Relaxed crystal structures

Ga3VO7 (R3m), relaxed in HSE06:
{"group": "R3m", "cell": {"a": 8.083, "c": 6.937}, "sites": [["Ga", "9b", 0.1251, 0.8749, 0], ["V", "3a", 0, 0, 0.5925], ["O", "3a", 0, 0, 0.8502], ["O", "9b", 0.2035, 0.7965, 0.7742], ["O", "9b", 0.2213, 0.7787, 0.1852]]}

Sc3CrO6 (R-3), relaxed in HSE06:
{"group": "R-3", "cell": {"a": 8.753, "c": 10.216}, "sites": [["Sc", "18f", 0.0427, 0.2673, 0.2052], ["Cr", "3a", 0, 0, 0], ["Cr", "3b", 0, 0, 0.5], ["O", "18f", 0.0253, 0.2088, 0.4011], ["O", "18f", 0.0273, 0.1865, 0.8786]]}

ZrV3O9 (Cc), relaxed in HSE06:
{"group": "Cc", "cell": {"a": 14.747, "b": 7.154, "c": 10.556, "beta": 126.82}, "sites": [["Zr", "4a", 0, 0.2448, 0], ["V", "4a", 0.1281, 0.4052, 0.8183], ["V", "4a", 0.2533, 0.0452, 0.7545], ["V", "4a", 0.362, 0.3991, 0.6713], ["O", "4a", 0.0309, 0.3502, 0.8483], ["O", "4a", 0.0896, 0.4548, 0.1632], ["O", "4a", 0.1437, 0.078, 0.1062], ["O", "4a", 0.2042, 0.1935, 0.8245], ["O", "4a", 0.248, 0.495, 0.506], ["O", "4a", 0.3183, 0.1768, 0.6901], ["O", "4a", 0.3505, 0.1011, 0.3946], ["O", "4a", 0.4064, 0.47, 0.3293], ["O", "4a", 0.4638, 0.3732, 0.6484]]}

ErMn2O5 (Pbam), relaxed in HSE06:
{"group": "Pbam", "cell": {"a": 7.21, "b": 8.414, "c": 5.629}, "sites": [["Er", "4g", 0.1384, 0.3289, 0], ["Mn", "4e", 0, 0, 0.2545], ["Mn", "4h", 0.0881, 0.65, 0.5], ["O", "4f", 0, 0.5, 0.2698], ["O", "4g", 0.162, 0.0563, 0], ["O", "4h", 0.1497, 0.068, 0.5], ["O", "8i", 0.1053, 0.7944, 0.2421]]}

InV3O9 (C2/c), relaxed in r2SCAN:
{"group": "C2/c", "cell": {"a": 14.443, "b": 7.193, "c": 10.341, "beta": 125.92}, "sites": [["In", "4c", 0.25, 0.25, 0], ["V", "4e", 0, 0.465, 0.25], ["V", "8f", 0.1159, 0.1016, 0.1773], ["O", "4a", 0, 0, 0], ["O", "8f", 0.0692, 0.3217, 0.193], ["O", "8f", 0.0967, 0.4039, 0.9025], ["O", "8f", 0.1534, 0.0296, 0.8324], ["O", "8f", 0.2252, 0.1266, 0.1665]]}
